Relaxed structures: P63/mmc MoS2(0001) on P-62m CaAgP(10-10)

7 cells of MoS2(0001) on 2 of CaAgP(10-10), with [1-540] along [1-213]; the film is strained by −0.6% and −3.7% in the plane and +1.6% along its normal. The learned potential PET-MAD placed the film on the substrate, for up to three pairs of terminations. DFT then relaxed up to 6 Å on each side of the interface, with the rest of the substrate held and the rest of the film rigid, and the same atoms of each slab alone.

The interface (24 Ag, 24 Ca, 28 Mo, 24 P and 56 S atoms), relaxed in r2SCAN+rVV10:
156
Lattice="4.1728 7.004 0 -4.1728 7.004 0 0 0 60.48" pbc="T T F"
P 0.003 0.016 6.889
Ca -0.001 2.828 6.898
P 0.003 7.02 6.889
Ca -0.001 9.832 6.898
Ag -2.085 5.462 7.039
Ag 2.088 5.462 7.039
Ag -2.09 7.916 8.365
Ag 2.083 7.916 8.365
P -2.086 10.497 8.769
P 2.086 10.497 8.769
Ca -0.001 5.591 9.373
Ca 0 12.595 9.373
Ca -0.001 2.028 10.4
Ca -0.001 9.032 10.4
P -2.087 7.003 10.91
P 2.086 7.003 10.91
Ag -2.086 4.381 11.379
Ag 2.086 4.381 11.379
P 0 3.502 12.902
Ca 0 6.391 12.902
Ag -2.086 8.747 12.902
Ag 2.086 8.747 12.902
P 0 10.506 12.902
Ca 0 13.395 12.902
Ag -2.086 4.381 14.425
Ag 2.086 4.381 14.425
P -2.086 7.004 14.924
P 2.086 7.004 14.924
Ca 0 2.057 15.404
Ca 0 9.061 15.404
Ca 0 5.559 16.465
Ca 0 12.563 16.465
P -2.086 3.502 16.946
P 2.086 3.502 16.946
Ag -2.086 7.883 17.445
Ag 2.086 7.883 17.445
P 0 0 18.968
Ca 0 2.889 18.968
Ag -2.086 5.245 18.968
Ag 2.086 5.245 18.968
P 0 7.004 18.968
Ca 0 9.893 18.968
Ag -2.086 7.883 20.491
Ag 2.086 7.883 20.491
P -2.086 3.502 20.99
P 2.086 3.502 20.99
Ca 0 5.559 21.47
Ca 0 12.563 21.47
Ca 0 2.057 22.531
Ca 0 9.061 22.531
P -2.086 7.004 23.012
P 2.086 7.004 23.012
Ag -2.086 4.381 23.51
Ag 2.086 4.381 23.51
P -0.001 3.516 24.947
P -0.003 10.524 24.948
Ag -2.09 8.736 25.024
Ag 2.084 8.738 25.028
Ca -0.006 6.402 25.083
Ca 0 13.406 25.077
Ag -2.082 4.431 26.49
Ag 2.068 4.456 26.478
P -2.088 6.98 27.131
P 2.083 6.999 27.102
Ca 0.001 2.166 27.467
Ca -0.019 9.164 27.453
P 2.1 3.591 28.848
Ca 0.005 12.476 28.808
P -2.09 3.554 28.877
Ca -0.003 5.459 28.914
Ag -2.121 8.146 29.427
Ag 2.031 8.083 29.394
S 0.481 1.487 31.784
S 1.047 4.502 31.809
S -1.308 6.498 31.78
S 1.671 7.5 31.804
S -0.709 9.491 31.805
S -0.122 12.494 31.796
S -1.905 3.488 31.855
Mo 1.676 2.82 33.374
Mo -0.72 4.821 33.414
Mo 2.265 5.817 33.386
Mo -3.09 6.825 33.381
Mo -0.117 7.827 33.392
Mo 2.873 8.829 33.406
Mo 0.489 10.818 33.397
S 0.486 1.491 34.967
S -1.914 3.488 34.998
S 1.072 4.487 34.971
S -1.32 6.503 34.974
S 1.667 7.491 34.971
S -0.725 9.497 34.972
S -0.121 12.5 34.961
S -0.701 4.811 38.08
S 2.28 5.812 38.08
S -3.085 6.812 38.08
S -0.105 7.813 38.08
S 2.876 8.813 38.08
S -2.489 9.814 38.08
S 0.491 10.815 38.08
Mo 0.484 1.48 39.655
Mo -1.901 3.481 39.655
Mo 1.08 4.482 39.655
Mo -1.304 6.483 39.655
Mo 1.676 7.484 39.655
Mo -0.708 9.485 39.655
Mo -0.112 12.487 39.655
S -0.701 4.81 41.232
S 2.279 5.811 41.232
S -3.086 6.811 41.232
S -0.105 7.812 41.232
S 2.875 8.813 41.232
S -2.49 9.813 41.232
S 0.491 10.814 41.232
S 0.488 1.475 44.38
S -1.896 3.476 44.38
S 1.084 4.477 44.38
S -1.3 6.478 44.38
S 1.68 7.478 44.38
S -0.704 9.479 44.38
S -0.108 12.481 44.38
Mo -0.696 4.805 45.955
Mo 2.284 5.806 45.955
Mo -3.081 6.806 45.955
Mo -0.1 7.807 45.955
Mo 2.88 8.807 45.955
Mo -2.485 9.808 45.955
Mo 0.496 10.809 45.955
S 0.489 1.476 47.531
S -1.895 3.477 47.531
S 1.086 4.477 47.531
S -1.299 6.478 47.531
S 1.682 7.479 47.531
S -0.703 9.48 47.531
S -0.107 12.482 47.531
S -0.696 4.801 50.576
S 2.285 5.801 50.576
S -3.08 6.802 50.576
S -0.1 7.802 50.576
S 2.881 8.803 50.576
S -2.484 9.803 50.576
S 0.496 10.804 50.576
Mo 0.488 1.469 52.151
Mo -1.896 3.47 52.151
Mo 1.085 4.47 52.151
Mo -1.3 6.471 52.151
Mo 1.681 7.472 52.151
Mo -0.704 9.473 52.151
Mo -0.108 12.475 52.151
S -0.696 4.8 53.727
S 2.284 5.8 53.727
S -3.081 6.801 53.727
S -0.1 7.801 53.727
S 2.88 8.802 53.727
S -2.485 9.803 53.727
S 0.496 10.803 53.727

The strained slab of P63/mmc MoS2(0001) alone (28 Mo and 56 S atoms), relaxed in r2SCAN+rVV10:
84
Lattice="4.1728 7.004 0 -4.1728 7.004 0 0 0 35.84" pbc="T T F"
S 0.481 1.484 7
S -1.906 3.485 6.998
S 1.075 4.486 6.999
S -1.309 6.485 6.999
S 1.67 7.488 6.999
S -0.713 9.488 6.999
S -0.116 12.49 6.999
Mo -0.707 4.812 8.575
Mo 2.273 5.814 8.575
Mo -3.092 6.814 8.576
Mo -0.111 7.814 8.575
Mo 2.87 8.815 8.574
Mo -2.496 9.816 8.575
Mo 0.485 10.816 8.575
S 0.476 1.484 10.15
S -1.908 3.485 10.149
S 1.073 4.486 10.15
S 1.67 7.488 10.149
S -0.715 9.489 10.15
S -1.31 6.487 10.15
S -0.12 12.489 10.15
S -0.703 4.8 13.194
S 2.278 5.801 13.194
S -3.087 6.801 13.194
S -0.107 7.802 13.194
S 2.874 8.803 13.194
S -2.491 9.803 13.194
S 0.489 10.804 13.194
Mo 0.482 1.47 14.77
Mo -1.902 3.471 14.77
Mo 1.078 4.471 14.77
Mo -1.306 6.473 14.77
Mo 1.674 7.473 14.77
Mo -0.71 9.474 14.77
Mo -0.114 12.476 14.77
S -0.703 4.8 16.346
S 2.277 5.8 16.346
S -3.088 6.801 16.346
S -0.107 7.801 16.346
S 2.873 8.802 16.346
S -2.492 9.803 16.346
S 0.489 10.803 16.346
S 0.486 1.464 19.494
S -1.898 3.465 19.494
S 1.082 4.466 19.494
S -1.302 6.467 19.494
S 1.678 7.468 19.494
S -0.706 9.469 19.494
S -0.11 12.47 19.494
Mo -0.698 4.794 21.07
Mo 2.282 5.795 21.07
Mo -3.083 6.796 21.07
Mo -0.102 7.796 21.07
Mo 2.878 8.797 21.07
Mo -2.487 9.797 21.07
Mo 0.494 10.798 21.07
S 0.487 1.465 22.646
S -1.897 3.466 22.646
S 1.084 4.466 22.646
S -1.301 6.468 22.646
S 1.68 7.468 22.646
S -0.705 9.469 22.646
S -0.109 12.471 22.646
S -0.698 4.79 25.691
S 2.283 5.79 25.691
S -3.082 6.791 25.691
S -0.102 7.792 25.691
S 2.879 8.792 25.691
S -2.486 9.793 25.691
S 0.495 10.793 25.691
Mo 0.486 1.458 27.266
Mo -1.898 3.459 27.266
Mo 1.083 4.46 27.266
Mo -1.302 6.461 27.266
Mo 1.679 7.461 27.266
Mo -0.706 9.463 27.266
Mo -0.11 12.464 27.266
S -0.698 4.789 28.842
S 2.282 5.79 28.842
S -3.083 6.79 28.842
S -0.102 7.791 28.842
S 2.878 8.791 28.842
S -2.487 9.792 28.842
S 0.494 10.793 28.842

The interface (24 Ag, 24 Ca, 28 Mo, 24 P and 56 S atoms), relaxed in r2SCAN+rVV10:
156
Lattice="4.1728 7.004 0 -4.1728 7.004 0 0 0 60.48" pbc="T T F"
Ag -2.088 8.211 6.813
Ag 2.085 8.211 6.813
P -2.086 3.642 7.079
P 2.087 3.642 7.079
Ca 0.001 5.488 7.338
Ca 0.001 12.492 7.338
Ca -0.002 2.212 8.622
Ca -0.002 9.216 8.622
P -2.087 6.979 9.023
P 2.086 6.979 9.023
Ag -2.091 4.417 9.57
Ag 2.081 4.417 9.57
Ca -0.001 6.405 11.039
Ca -0.001 13.409 11.039
P 0.002 3.528 11.136
Ag -2.086 8.757 11.07
Ag 2.087 8.757 11.07
P 0.002 10.532 11.136
Ag -2.086 4.381 12.581
Ag 2.086 4.381 12.581
P -2.086 7.004 13.08
P 2.086 7.004 13.08
Ca 0 2.057 13.561
Ca 0 9.061 13.561
Ca 0 5.559 14.622
Ca 0 12.563 14.622
P -2.086 3.502 15.102
P 2.086 3.502 15.102
Ag -2.086 7.883 15.601
Ag 2.086 7.883 15.601
P 0 0 17.124
Ca 0 2.889 17.124
Ag -2.086 5.245 17.124
Ag 2.086 5.245 17.124
P 0 7.004 17.124
Ca 0 9.893 17.124
Ag -2.086 7.883 18.647
Ag 2.086 7.883 18.647
P -2.086 3.502 19.146
P 2.086 3.502 19.146
Ca 0 5.559 19.626
Ca 0 12.563 19.626
Ca 0 2.057 20.687
Ca 0 9.061 20.687
P -2.086 7.004 21.168
P 2.086 7.004 21.168
Ag -2.086 4.381 21.667
Ag 2.086 4.381 21.667
P 0 3.502 23.19
Ca 0 6.391 23.19
Ag -2.086 8.747 23.19
Ag 2.086 8.747 23.19
P 0 10.506 23.19
Ca 0 13.395 23.19
Ag -2.081 4.372 24.696
Ag 2.08 4.371 24.697
P -2.089 7.013 25.159
P 2.089 7.012 25.155
Ca 0.003 2.043 25.717
Ca -0.004 9.043 25.74
Ca -0.005 5.556 26.682
Ca 0.002 12.531 26.666
P -2.062 3.522 27.339
P 2.074 3.499 27.344
Ag -2.102 7.95 27.692
Ag 2.087 7.96 27.662
Ag 2.017 5.489 29.005
P 4.145 7.015 28.99
P 0.012 7.176 28.971
Ag -2.044 5.519 29.071
Ca -0.022 2.798 29.359
Ca 0.04 9.969 29.359
S 2.063 10.055 31.85
S 0.275 1.084 31.92
S 0.875 4.057 31.89
S -1.53 6.057 31.877
S 1.471 7.064 31.899
S -0.948 9.056 31.907
S -0.329 12.062 31.876
Mo -0.927 4.393 33.466
Mo 2.07 5.397 33.476
Mo -3.3 6.39 33.468
Mo -0.315 7.378 33.472
Mo 2.661 8.392 33.487
Mo -2.706 9.401 33.516
Mo 0.281 10.394 33.477
S 0.267 1.051 35.074
S 0.856 4.079 35.067
S -1.527 6.058 35.053
S 1.46 7.061 35.062
S -0.909 9.059 35.064
S 2.058 10.07 35.056
S -0.326 12.064 35.056
S -0.909 4.382 38.143
S 2.071 5.382 38.143
S -3.294 6.383 38.143
S -0.313 7.383 38.143
S 2.667 8.384 38.143
S -2.698 9.385 38.143
S 0.283 10.385 38.143
Mo 0.275 1.051 39.719
Mo 0.872 4.053 39.719
Mo -1.513 6.054 39.719
Mo 1.468 7.054 39.719
Mo -0.917 9.056 39.719
Mo 2.064 10.056 39.719
Mo -0.321 12.057 39.719
S -0.91 4.381 41.295
S 2.071 5.382 41.295
S -3.294 6.382 41.295
S -0.314 7.383 41.295
S 2.667 8.383 41.295
S -2.698 9.384 41.295
S 0.282 10.384 41.295
S 0.28 1.046 44.443
S 0.876 4.047 44.443
S -1.509 6.048 44.443
S 1.472 7.049 44.443
S -0.913 9.05 44.443
S 2.068 10.051 44.443
S -0.317 12.052 44.443
Mo -0.905 4.376 46.019
Mo 2.076 5.376 46.019
Mo -3.289 6.377 46.019
Mo -0.309 7.378 46.019
Mo 2.672 8.378 46.019
Mo -2.693 9.379 46.019
Mo 0.287 10.379 46.019
S 0.281 1.046 47.595
S 0.877 4.048 47.595
S -1.507 6.049 47.595
S 1.473 7.05 47.595
S -0.911 9.051 47.595
S 2.069 10.051 47.595
S -0.315 12.052 47.595
S -0.904 4.371 50.639
S 2.076 5.372 50.639
S -3.289 6.372 50.639
S -0.308 7.373 50.639
S 2.672 8.373 50.639
S -2.693 9.374 50.639
S 0.288 10.374 50.639
Mo 0.28 1.039 52.214
Mo 0.876 4.041 52.214
Mo -1.508 6.042 52.214
Mo 1.472 7.043 52.214
Mo -0.912 9.044 52.214
Mo 2.068 10.044 52.214
Mo -0.316 12.046 52.214
S -0.905 4.37 53.791
S 2.076 5.371 53.791
S -3.289 6.372 53.791
S -0.309 7.372 53.791
S 2.672 8.373 53.791
S -2.693 9.373 53.791
S 0.287 10.374 53.791

The interface (24 Ag, 24 Ca, 28 Mo, 24 P and 56 S atoms), relaxed in r2SCAN+rVV10:
156
Lattice="4.1728 7.004 0 -4.1728 7.004 0 0 0 60.48" pbc="T T F"
Ca -0.002 1.841 6.512
Ca -0.002 8.845 6.512
P -2.089 7.099 6.964
P 2.083 7.099 6.964
Ag -2.091 4.626 7.599
Ag 2.081 4.626 7.599
P 0 3.505 8.89
Ca -0.003 6.436 8.92
P 0 10.509 8.89
Ca -0.003 13.44 8.92
Ag -2.088 8.783 8.987
Ag 2.085 8.783 8.987
Ag -2.087 4.391 10.502
Ag 2.085 4.391 10.502
P -2.088 7.015 11.005
P 2.085 7.015 11.005
Ca 0 2.057 11.452
Ca 0 9.061 11.452
Ca 0 5.559 12.514
Ca 0 12.563 12.514
P -2.086 3.502 12.994
P 2.086 3.502 12.994
Ag -2.086 7.883 13.493
Ag 2.086 7.883 13.493
P 0 0 15.016
Ca 0 2.889 15.016
Ag -2.086 5.245 15.016
Ag 2.086 5.245 15.016
P 0 7.004 15.016
Ca 0 9.893 15.016
Ag -2.086 7.883 16.539
Ag 2.086 7.883 16.539
P -2.086 3.502 17.038
P 2.086 3.502 17.038
Ca 0 5.559 17.518
Ca 0 12.563 17.518
Ca 0 2.057 18.579
Ca 0 9.061 18.579
P -2.086 7.004 19.059
P 2.086 7.004 19.059
Ag -2.086 4.381 19.559
Ag 2.086 4.381 19.559
P 0 3.502 21.081
Ca 0 6.391 21.081
Ag -2.086 8.747 21.081
Ag 2.086 8.747 21.081
P 0 10.506 21.081
Ca 0 13.395 21.081
Ag -2.086 4.381 22.604
Ag 2.086 4.381 22.604
P -2.086 7.004 23.103
P 2.086 7.004 23.103
Ca 0 2.057 23.584
Ca 0 9.061 23.584
Ca 0.001 5.548 24.661
Ca -0.003 12.552 24.664
P -2.088 10.499 25.094
P 2.085 10.506 25.092
Ag -2.089 7.858 25.585
Ag 2.087 7.863 25.593
Ag 2.087 5.25 27.147
Ca -0.012 2.899 27.17
Ag -2.089 5.28 27.155
P 0.015 6.97 27.213
Ca 0.003 9.898 27.169
P -0.019 13.963 27.229
Ag -2.098 8.049 28.481
Ag 2.087 8.079 28.524
P 2.066 3.511 29.055
P -2.076 3.563 29.064
Ca 0.033 5.343 29.704
Ca -0.037 12.254 29.711
S -0.329 7.467 32.14
S 1.462 2.473 32.164
S -0.933 4.464 32.204
S 2.059 5.477 32.15
S -3.303 6.486 32.172
S 2.661 8.471 32.151
S 0.256 10.484 32.159
Mo -2.102 7.812 33.749
Mo 0.876 8.803 33.727
Mo -1.522 10.8 33.75
Mo -0.313 2.786 33.754
Mo -2.713 4.801 33.757
Mo 0.281 5.809 33.764
Mo 3.251 6.81 33.757
S 1.462 2.468 35.34
S -0.925 4.47 35.336
S 2.059 5.474 35.337
S -3.306 6.48 35.335
S -0.323 7.483 35.328
S 2.641 8.476 35.331
S 0.264 10.468 35.326
S -0.311 2.791 38.437
S -2.695 4.792 38.437
S 0.285 5.793 38.437
S 3.266 6.793 38.437
S -2.099 7.794 38.437
S 0.881 8.794 38.437
S -1.503 10.795 38.437
Mo -0.914 4.463 40.013
Mo 2.066 5.463 40.013
Mo -3.299 6.464 40.013
Mo -0.318 7.465 40.013
Mo 2.662 8.465 40.013
Mo -2.703 9.466 40.013
Mo 0.278 10.466 40.013
S -0.311 2.79 41.589
S -2.696 4.791 41.589
S 0.285 5.792 41.589
S 3.265 6.793 41.589
S -2.1 7.793 41.589
S 0.881 8.794 41.589
S -1.504 10.795 41.589
S -0.91 4.457 44.737
S 2.071 5.458 44.737
S -3.295 6.459 44.737
S -0.314 7.459 44.737
S 2.667 8.46 44.737
S -2.698 9.46 44.737
S 0.282 10.461 44.737
Mo -0.306 2.785 46.313
Mo -2.691 4.786 46.313
Mo 0.29 5.787 46.313
Mo 3.27 6.787 46.313
Mo -2.095 7.788 46.313
Mo 0.886 8.788 46.313
Mo -1.498 10.79 46.313
S -0.909 4.458 47.889
S 2.072 5.459 47.889
S -3.293 6.459 47.889
S -0.313 7.46 47.889
S 2.668 8.46 47.889
S -2.697 9.461 47.889
S 0.284 10.462 47.889
S -0.306 2.78 50.933
S -2.69 4.781 50.933
S 0.291 5.782 50.933
S 3.271 6.783 50.933
S -2.094 7.783 50.933
S 0.887 8.784 50.933
S -1.498 10.785 50.933
Mo -0.91 4.451 52.509
Mo 2.071 5.452 52.509
Mo -3.294 6.452 52.509
Mo -0.314 7.453 52.509
Mo 2.667 8.454 52.509
Mo -2.698 9.454 52.509
Mo 0.283 10.455 52.509
S -0.306 2.78 54.085
S -2.691 4.781 54.085
S 0.29 5.781 54.085
S 3.27 6.782 54.085
S -2.094 7.782 54.085
S 0.886 8.783 54.085
S -1.498 10.784 54.085
